Relaxed surfaces of N11Ni34Zn12 (Amm2)

Miller indices refer to the conventional cell with roughly a = 3.7 Å, b = 3.7 Å, c = 85.4 Å. A slab's termination, or an adsorbate's site, needn't be the most stable one. Unless it was free, the lattice is the bulk crystal's, which may come from another functional.

A (001) slab (11 N, 34 Ni and 12 Zn atoms), relaxed in RPBE with the first 47 atoms held:
57
Lattice="3.7863 0 0 0 3.7998 0 0 0 55.7463" pbc="T T F"
Ni 0 0 10.835
Ni 1.893 1.9 10.848
Zn 0 1.9 12.548
Ni 1.893 0 12.56
Ni 0 0 14.44
N 1.893 0 14.443
Ni 1.893 1.9 14.448
Ni 1.893 0 16.34
Zn 0 1.9 16.351
Ni 0 0 18.244
Ni 1.893 1.9 18.242
N 1.893 0 18.251
Ni 1.893 0 20.15
Zn 0 1.9 20.149
Ni 0 0 22.052
N 1.893 0 22.054
Ni 1.893 1.9 22.054
Ni 1.893 0 23.955
Zn 0 1.9 23.956
Ni 0 0 25.857
N 1.893 0 25.857
Ni 1.893 1.9 25.857
Ni 1.893 0 27.759
Zn 0 1.9 27.758
Ni 0 0 29.661
N 1.893 0 29.661
Ni 1.893 1.9 29.66
Ni 1.893 0 31.562
Zn 0 1.9 31.563
Ni 0 0 33.464
N 1.893 0 33.464
Ni 1.893 1.9 33.464
Ni 1.893 0 35.366
Zn 0 1.9 35.366
Ni 0 0 37.266
N 1.893 0 37.267
Ni 1.893 1.9 37.27
Ni 1.893 0 39.169
Zn 0 1.9 39.168
Ni 0 0 41.071
N 1.893 0 41.07
Ni 1.893 1.9 41.068
Ni 1.893 0 42.972
Zn 0 1.9 42.974
Ni 0 0 44.871
N 1.893 0 44.869
Ni 1.893 1.9 44.896
N 0 1.9 6.972
Ni 0 0 7.202
Ni 1.893 1.9 7.195
Zn 1.893 0 9.077
Zn 0 1.9 9.176
Ni 1.893 0 46.783
Zn 0 1.9 46.778
Ni 0 0 48.572
Ni 1.893 1.9 48.567
N 1.893 0 48.725

A (001) slab with CO2H added as an adsorbate (1 C, 1 H, 22 N, 68 Ni, 2 O and 24 Zn atoms), relaxed in RPBE with the first 104 atoms held:
118
Lattice="3.7863 3.7998 0 -3.7863 3.7998 0 0 0 55.7463" pbc="T T F"
N -1.893 3.8 5.771
N 1.893 3.8 5.771
Ni 0 0 5.925
Ni -1.893 1.9 5.929
Ni 1.893 1.9 5.929
Ni 0 3.8 5.925
Zn 0 1.9 7.719
Ni -1.893 3.8 7.713
Ni 1.893 3.8 7.713
Zn 0 5.7 7.719
Ni 0 0 9.625
Ni -1.893 1.9 9.6
Ni 1.893 1.9 9.6
N -1.893 3.8 9.627
Ni 0 3.8 9.625
N 1.893 3.8 9.627
Zn 0 1.9 11.522
Ni -1.893 3.8 11.525
Ni 1.893 3.8 11.525
Zn 0 5.7 11.522
Ni 0 0 13.425
Ni -1.893 1.9 13.429
Ni 1.893 1.9 13.429
N -1.893 3.8 13.426
Ni 0 3.8 13.425
N 1.893 3.8 13.426
Zn 0 1.9 15.328
Ni -1.893 3.8 15.328
Ni 1.893 3.8 15.328
Zn 0 5.7 15.328
Ni 0 0 17.231
Ni -1.893 1.9 17.227
Ni 1.893 1.9 17.227
N -1.893 3.8 17.229
Ni 0 3.8 17.231
N 1.893 3.8 17.229
Zn 0 1.9 19.13
Ni -1.893 3.8 19.131
Ni 1.893 3.8 19.131
Zn 0 5.7 19.13
Ni 0 0 21.032
Ni -1.893 1.9 21.032
Ni 1.893 1.9 21.032
N -1.893 3.8 21.032
Ni 0 3.8 21.032
N 1.893 3.8 21.032
Zn 0 1.9 22.934
Ni -1.893 3.8 22.934
Ni 1.893 3.8 22.934
Zn 0 5.7 22.934
Ni 0 0 24.835
Ni -1.893 1.9 24.836
Ni 1.893 1.9 24.836
N -1.893 3.8 24.836
Ni 0 3.8 24.835
N 1.893 3.8 24.836
Zn 0 1.9 26.738
Ni -1.893 3.8 26.738
Ni 1.893 3.8 26.738
Zn 0 5.7 26.738
Ni 0 0 28.639
Ni -1.893 1.9 28.639
Ni 1.893 1.9 28.639
N -1.893 3.8 28.64
Ni 0 3.8 28.639
N 1.893 3.8 28.64
Zn 0 1.9 30.541
Ni -1.893 3.8 30.541
Ni 1.893 3.8 30.541
Zn 0 5.7 30.541
Ni 0 0 32.444
Ni -1.893 1.9 32.442
Ni 1.893 1.9 32.442
N -1.893 3.8 32.442
Ni 0 3.8 32.444
N 1.893 3.8 32.442
Zn 0 1.9 34.347
Ni -1.893 3.8 34.346
Ni 1.893 3.8 34.346
Zn 0 5.7 34.347
N -1.893 3.8 36.246
N 1.893 3.8 36.246
Ni 0 0 36.252
Ni -1.893 1.9 36.254
Ni 1.893 1.9 36.254
Ni 0 3.8 36.252
Zn 0 1.9 38.145
Zn 0 5.7 38.145
Ni -1.893 3.8 38.156
Ni 1.893 3.8 38.156
Ni -1.893 1.9 40.048
Ni 1.893 1.9 40.048
Ni 0 0 40.056
N -1.893 3.8 40.054
Ni 0 3.8 40.056
N 1.893 3.8 40.054
Zn 0 1.9 41.949
Ni -1.893 3.8 41.937
Ni 1.893 3.8 41.937
Zn 0 5.7 41.949
Ni -1.893 1.9 43.648
Ni 1.893 1.9 43.648
Ni 0 0 43.661
Ni 0 3.8 43.661
Zn 0 1.9 45.319
Zn 0 5.7 45.295
Zn -1.894 3.8 45.429
Zn 1.894 3.8 45.429
Ni 0 3.812 47.286
Ni -1.876 5.7 47.29
Ni 1.876 5.7 47.29
Ni 0 7.583 47.295
N 0 5.698 47.467
N 0 1.904 47.987
C 0 1.816 49.409
O -0.001 0.77 50.045
O 0.001 3.05 50
H 0.001 2.893 50.963

A (001) slab with CO2H added as an adsorbate (1 C, 1 H, 22 N, 68 Ni, 2 O and 24 Zn atoms), relaxed in RPBE with the first 104 atoms held:
118
Lattice="3.7863 3.7998 0 -3.7863 3.7998 0 0 0 55.7463" pbc="T T F"
N -1.893 3.8 5.771
N 1.893 3.8 5.771
Ni 0 0 5.925
Ni -1.893 1.9 5.929
Ni 1.893 1.9 5.929
Ni 0 3.8 5.925
Zn 0 1.9 7.719
Ni -1.893 3.8 7.713
Ni 1.893 3.8 7.713
Zn 0 5.7 7.719
Ni 0 0 9.625
Ni -1.893 1.9 9.6
Ni 1.893 1.9 9.6
N -1.893 3.8 9.627
Ni 0 3.8 9.625
N 1.893 3.8 9.627
Zn 0 1.9 11.522
Ni -1.893 3.8 11.525
Ni 1.893 3.8 11.525
Zn 0 5.7 11.522
Ni 0 0 13.425
Ni -1.893 1.9 13.429
Ni 1.893 1.9 13.429
N -1.893 3.8 13.426
Ni 0 3.8 13.425
N 1.893 3.8 13.426
Zn 0 1.9 15.328
Ni -1.893 3.8 15.328
Ni 1.893 3.8 15.328
Zn 0 5.7 15.328
Ni 0 0 17.231
Ni -1.893 1.9 17.227
Ni 1.893 1.9 17.227
N -1.893 3.8 17.229
Ni 0 3.8 17.231
N 1.893 3.8 17.229
Zn 0 1.9 19.13
Ni -1.893 3.8 19.131
Ni 1.893 3.8 19.131
Zn 0 5.7 19.13
Ni 0 0 21.032
Ni -1.893 1.9 21.032
Ni 1.893 1.9 21.032
N -1.893 3.8 21.032
Ni 0 3.8 21.032
N 1.893 3.8 21.032
Zn 0 1.9 22.934
Ni -1.893 3.8 22.934
Ni 1.893 3.8 22.934
Zn 0 5.7 22.934
Ni 0 0 24.835
Ni -1.893 1.9 24.836
Ni 1.893 1.9 24.836
N -1.893 3.8 24.836
Ni 0 3.8 24.835
N 1.893 3.8 24.836
Zn 0 1.9 26.738
Ni -1.893 3.8 26.738
Ni 1.893 3.8 26.738
Zn 0 5.7 26.738
Ni 0 0 28.639
Ni -1.893 1.9 28.639
Ni 1.893 1.9 28.639
N -1.893 3.8 28.64
Ni 0 3.8 28.639
N 1.893 3.8 28.64
Zn 0 1.9 30.541
Ni -1.893 3.8 30.541
Ni 1.893 3.8 30.541
Zn 0 5.7 30.541
Ni 0 0 32.444
Ni -1.893 1.9 32.442
Ni 1.893 1.9 32.442
N -1.893 3.8 32.442
Ni 0 3.8 32.444
N 1.893 3.8 32.442
Zn 0 1.9 34.347
Ni -1.893 3.8 34.346
Ni 1.893 3.8 34.346
Zn 0 5.7 34.347
N -1.893 3.8 36.246
N 1.893 3.8 36.246
Ni 0 0 36.252
Ni -1.893 1.9 36.254
Ni 1.893 1.9 36.254
Ni 0 3.8 36.252
Zn 0 1.9 38.145
Zn 0 5.7 38.145
Ni -1.893 3.8 38.156
Ni 1.893 3.8 38.156
Ni -1.893 1.9 40.048
Ni 1.893 1.9 40.048
Ni 0 0 40.056
N -1.893 3.8 40.054
Ni 0 3.8 40.056
N 1.893 3.8 40.054
Zn 0 1.9 41.949
Ni -1.893 3.8 41.937
Ni 1.893 3.8 41.937
Zn 0 5.7 41.949
Ni -1.893 1.9 43.648
Ni 1.893 1.9 43.648
Ni 0 0 43.661
Ni 0 3.8 43.661
Zn 0 1.897 45.32
Zn 0 5.703 45.297
Zn -1.901 3.801 45.427
Zn 1.901 3.801 45.427
Ni 0 3.821 47.277
Ni -1.878 5.708 47.287
Ni 1.879 5.709 47.287
Ni 0 7.59 47.308
N 0.001 5.694 47.47
N 0.001 1.939 47.977
C -0.001 1.684 49.397
H 0.023 3.574 49.738
O -0.011 0.534 49.824
O 0.013 2.734 50.241

A (001) slab (22 N, 68 Ni and 24 Zn atoms), relaxed in RPBE with the first 104 atoms held:
114
Lattice="3.7863 3.7998 0 -3.7863 3.7998 0 0 0 55.7463" pbc="T T F"
N -1.893 3.8 5.771
N 1.893 3.8 5.771
Ni 0 0 5.925
Ni -1.893 1.9 5.929
Ni 1.893 1.9 5.929
Ni 0 3.8 5.925
Zn 0 1.9 7.719
Ni -1.893 3.8 7.713
Ni 1.893 3.8 7.713
Zn 0 5.7 7.719
Ni 0 0 9.625
Ni -1.893 1.9 9.6
Ni 1.893 1.9 9.6
N -1.893 3.8 9.627
Ni 0 3.8 9.625
N 1.893 3.8 9.627
Zn 0 1.9 11.522
Ni -1.893 3.8 11.525
Ni 1.893 3.8 11.525
Zn 0 5.7 11.522
Ni 0 0 13.425
Ni -1.893 1.9 13.429
Ni 1.893 1.9 13.429
N -1.893 3.8 13.426
Ni 0 3.8 13.425
N 1.893 3.8 13.426
Zn 0 1.9 15.328
Ni -1.893 3.8 15.328
Ni 1.893 3.8 15.328
Zn 0 5.7 15.328
Ni 0 0 17.231
Ni -1.893 1.9 17.227
Ni 1.893 1.9 17.227
N -1.893 3.8 17.229
Ni 0 3.8 17.231
N 1.893 3.8 17.229
Zn 0 1.9 19.13
Ni -1.893 3.8 19.131
Ni 1.893 3.8 19.131
Zn 0 5.7 19.13
Ni 0 0 21.032
Ni -1.893 1.9 21.032
Ni 1.893 1.9 21.032
N -1.893 3.8 21.032
Ni 0 3.8 21.032
N 1.893 3.8 21.032
Zn 0 1.9 22.934
Ni -1.893 3.8 22.934
Ni 1.893 3.8 22.934
Zn 0 5.7 22.934
Ni 0 0 24.835
Ni -1.893 1.9 24.836
Ni 1.893 1.9 24.836
N -1.893 3.8 24.836
Ni 0 3.8 24.835
N 1.893 3.8 24.836
Zn 0 1.9 26.738
Ni -1.893 3.8 26.738
Ni 1.893 3.8 26.738
Zn 0 5.7 26.738
Ni 0 0 28.639
Ni -1.893 1.9 28.639
Ni 1.893 1.9 28.639
N -1.893 3.8 28.64
Ni 0 3.8 28.639
N 1.893 3.8 28.64
Zn 0 1.9 30.541
Ni -1.893 3.8 30.541
Ni 1.893 3.8 30.541
Zn 0 5.7 30.541
Ni 0 0 32.444
Ni -1.893 1.9 32.442
Ni 1.893 1.9 32.442
N -1.893 3.8 32.442
Ni 0 3.8 32.444
N 1.893 3.8 32.442
Zn 0 1.9 34.347
Ni -1.893 3.8 34.346
Ni 1.893 3.8 34.346
Zn 0 5.7 34.347
N -1.893 3.8 36.246
N 1.893 3.8 36.246
Ni 0 0 36.252
Ni -1.893 1.9 36.254
Ni 1.893 1.9 36.254
Ni 0 3.8 36.252
Zn 0 1.9 38.145
Zn 0 5.7 38.145
Ni -1.893 3.8 38.156
Ni 1.893 3.8 38.156
Ni -1.893 1.9 40.048
Ni 1.893 1.9 40.048
Ni 0 0 40.056
N -1.893 3.8 40.054
Ni 0 3.8 40.056
N 1.893 3.8 40.054
Zn 0 1.9 41.949
Ni -1.893 3.8 41.937
Ni 1.893 3.8 41.937
Zn 0 5.7 41.949
Ni -1.893 1.9 43.648
Ni 1.893 1.9 43.648
Ni 0 0 43.661
Ni 0 3.8 43.661
Zn 0 1.9 45.321
Zn 0 5.7 45.321
Zn -1.893 3.8 45.421
Zn 1.893 3.8 45.421
Ni 0 0 47.294
Ni -1.893 1.9 47.3
Ni 1.893 1.899 47.3
Ni 0 3.8 47.294
N 0 1.9 47.526
N 0 5.7 47.526

A (001) slab with CO2H added as an adsorbate (1 C, 1 H, 22 N, 68 Ni, 2 O and 24 Zn atoms), relaxed in RPBE with the first 104 atoms held:
118
Lattice="3.7863 3.7998 0 -3.7863 3.7998 0 0 0 55.7463" pbc="T T F"
N 0 1.9 5.722
N 0 5.7 5.722
Ni -1.893 1.9 5.945
Ni 1.893 1.9 5.945
Ni 0 0 5.952
Ni 0 3.8 5.952
Zn -1.893 3.8 7.827
Zn 1.893 3.8 7.827
Zn 0 1.9 7.926
Zn 0 5.7 7.926
Ni 0 0 9.585
Ni -1.893 1.9 9.598
Ni 1.893 1.9 9.598
Ni 0 3.8 9.585
Zn 0 1.9 11.298
Ni -1.893 3.8 11.31
Ni 1.893 3.8 11.31
Zn 0 5.7 11.298
Ni 0 0 13.19
Ni -1.893 1.9 13.198
Ni 1.893 1.9 13.198
N -1.893 3.8 13.193
Ni 0 3.8 13.19
N 1.893 3.8 13.193
Zn 0 1.9 15.101
Ni -1.893 3.8 15.09
Ni 1.893 3.8 15.09
Zn 0 5.7 15.101
Ni 0 0 16.994
Ni -1.893 1.9 16.992
Ni 1.893 1.9 16.992
N -1.893 3.8 17.001
Ni 0 3.8 16.994
N 1.893 3.8 17.001
Zn 0 1.9 18.899
Ni -1.893 3.8 18.9
Ni 1.893 3.8 18.9
Zn 0 5.7 18.899
Ni 0 0 20.802
Ni -1.893 1.9 20.804
Ni 1.893 1.9 20.804
N -1.893 3.8 20.804
Ni 0 3.8 20.802
N 1.893 3.8 20.804
Zn 0 1.9 22.706
Ni -1.893 3.8 22.705
Ni 1.893 3.8 22.705
Zn 0 5.7 22.706
Ni 0 0 24.607
Ni -1.893 1.9 24.607
Ni 1.893 1.9 24.607
N -1.893 3.8 24.607
Ni 0 3.8 24.607
N 1.893 3.8 24.607
Zn 0 1.9 26.508
Ni -1.893 3.8 26.509
Ni 1.893 3.8 26.509
Zn 0 5.7 26.508
Ni 0 0 28.411
Ni -1.893 1.9 28.41
Ni 1.893 1.9 28.41
N -1.893 3.8 28.411
Ni 0 3.8 28.411
N 1.893 3.8 28.411
Zn 0 1.9 30.313
Ni -1.893 3.8 30.312
Ni 1.893 3.8 30.312
Zn 0 5.7 30.313
Ni 0 0 32.214
Ni -1.893 1.9 32.214
Ni 1.893 1.9 32.214
N -1.893 3.8 32.214
Ni 0 3.8 32.214
N 1.893 3.8 32.214
Zn 0 1.9 34.116
Ni -1.893 3.8 34.116
Ni 1.893 3.8 34.116
Zn 0 5.7 34.116
Ni 0 0 36.016
Ni -1.893 1.9 36.02
Ni 1.893 1.9 36.02
N -1.893 3.8 36.017
Ni 0 3.8 36.016
N 1.893 3.8 36.017
Zn 0 1.9 37.918
Ni -1.893 3.8 37.919
Ni 1.893 3.8 37.919
Zn 0 5.7 37.918
Ni 0 0 39.821
Ni -1.893 1.9 39.818
Ni 1.893 1.9 39.818
N -1.893 3.8 39.82
Ni 0 3.8 39.821
N 1.893 3.8 39.82
Zn 0 1.9 41.724
Ni -1.893 3.8 41.722
Ni 1.893 3.8 41.722
Zn 0 5.7 41.724
Ni 0 0 43.621
Ni -1.893 1.9 43.646
Ni 1.893 1.9 43.646
N -1.893 3.8 43.619
Ni 0 3.8 43.621
N 1.893 3.8 43.619
Zn -0.01 1.894 45.528
Ni 1.968 3.869 45.548
Zn 0.019 5.715 45.536
Ni -1.97 3.729 45.557
Ni 0.004 3.812 47.224
Ni -1.881 5.705 47.222
N -1.865 3.832 47.428
N 1.878 3.784 47.415
Ni 0.006 0.035 47.589
Ni -1.864 1.908 47.577
O -0.021 0.267 49.583
O -1.643 1.883 49.576
C -0.834 1.076 50.123
H -0.831 1.083 51.232

A (001) slab with CO2H added as an adsorbate (1 C, 1 H, 22 N, 68 Ni, 2 O and 24 Zn atoms), relaxed in RPBE with the first 104 atoms held:
118
Lattice="3.7863 3.7998 0 -3.7863 3.7998 0 0 0 55.7463" pbc="T T F"
N -1.893 3.8 5.771
N 1.893 3.8 5.771
Ni 0 0 5.925
Ni -1.893 1.9 5.929
Ni 1.893 1.9 5.929
Ni 0 3.8 5.925
Zn 0 1.9 7.719
Ni -1.893 3.8 7.713
Ni 1.893 3.8 7.713
Zn 0 5.7 7.719
Ni 0 0 9.625
Ni -1.893 1.9 9.6
Ni 1.893 1.9 9.6
N -1.893 3.8 9.627
Ni 0 3.8 9.625
N 1.893 3.8 9.627
Zn 0 1.9 11.522
Ni -1.893 3.8 11.525
Ni 1.893 3.8 11.525
Zn 0 5.7 11.522
Ni 0 0 13.425
Ni -1.893 1.9 13.429
Ni 1.893 1.9 13.429
N -1.893 3.8 13.426
Ni 0 3.8 13.425
N 1.893 3.8 13.426
Zn 0 1.9 15.328
Ni -1.893 3.8 15.328
Ni 1.893 3.8 15.328
Zn 0 5.7 15.328
Ni 0 0 17.231
Ni -1.893 1.9 17.227
Ni 1.893 1.9 17.227
N -1.893 3.8 17.229
Ni 0 3.8 17.231
N 1.893 3.8 17.229
Zn 0 1.9 19.13
Ni -1.893 3.8 19.131
Ni 1.893 3.8 19.131
Zn 0 5.7 19.13
Ni 0 0 21.032
Ni -1.893 1.9 21.032
Ni 1.893 1.9 21.032
N -1.893 3.8 21.032
Ni 0 3.8 21.032
N 1.893 3.8 21.032
Zn 0 1.9 22.934
Ni -1.893 3.8 22.934
Ni 1.893 3.8 22.934
Zn 0 5.7 22.934
Ni 0 0 24.835
Ni -1.893 1.9 24.836
Ni 1.893 1.9 24.836
N -1.893 3.8 24.836
Ni 0 3.8 24.835
N 1.893 3.8 24.836
Zn 0 1.9 26.738
Ni -1.893 3.8 26.738
Ni 1.893 3.8 26.738
Zn 0 5.7 26.738
Ni 0 0 28.639
Ni -1.893 1.9 28.639
Ni 1.893 1.9 28.639
N -1.893 3.8 28.64
Ni 0 3.8 28.639
N 1.893 3.8 28.64
Zn 0 1.9 30.541
Ni -1.893 3.8 30.541
Ni 1.893 3.8 30.541
Zn 0 5.7 30.541
Ni 0 0 32.444
Ni -1.893 1.9 32.442
Ni 1.893 1.9 32.442
N -1.893 3.8 32.442
Ni 0 3.8 32.444
N 1.893 3.8 32.442
Zn 0 1.9 34.347
Ni -1.893 3.8 34.346
Ni 1.893 3.8 34.346
Zn 0 5.7 34.347
N -1.893 3.8 36.246
N 1.893 3.8 36.246
Ni 0 0 36.252
Ni -1.893 1.9 36.254
Ni 1.893 1.9 36.254
Ni 0 3.8 36.252
Zn 0 1.9 38.145
Zn 0 5.7 38.145
Ni -1.893 3.8 38.156
Ni 1.893 3.8 38.156
Ni -1.893 1.9 40.048
Ni 1.893 1.9 40.048
Ni 0 0 40.056
N -1.893 3.8 40.054
Ni 0 3.8 40.056
N 1.893 3.8 40.054
Zn 0 1.9 41.949
Ni -1.893 3.8 41.937
Ni 1.893 3.8 41.937
Zn 0 5.7 41.949
Ni -1.893 1.9 43.648
Ni 1.893 1.9 43.648
Ni 0 0 43.661
Ni 0 3.8 43.661
Zn 0.012 1.911 45.319
Zn -0.016 5.685 45.312
Zn -1.875 3.816 45.42
Zn 1.878 3.786 45.413
Ni 1.854 5.723 47.235
Ni 0.023 7.561 47.229
N -0.075 1.824 47.453
Ni -0.067 3.758 47.546
N -0.011 5.691 47.461
Ni -1.936 5.634 47.561
O 1.855 2.147 49.589
O 0.233 3.764 49.58
C 1.055 2.969 50.123
H 1.085 3.004 51.234
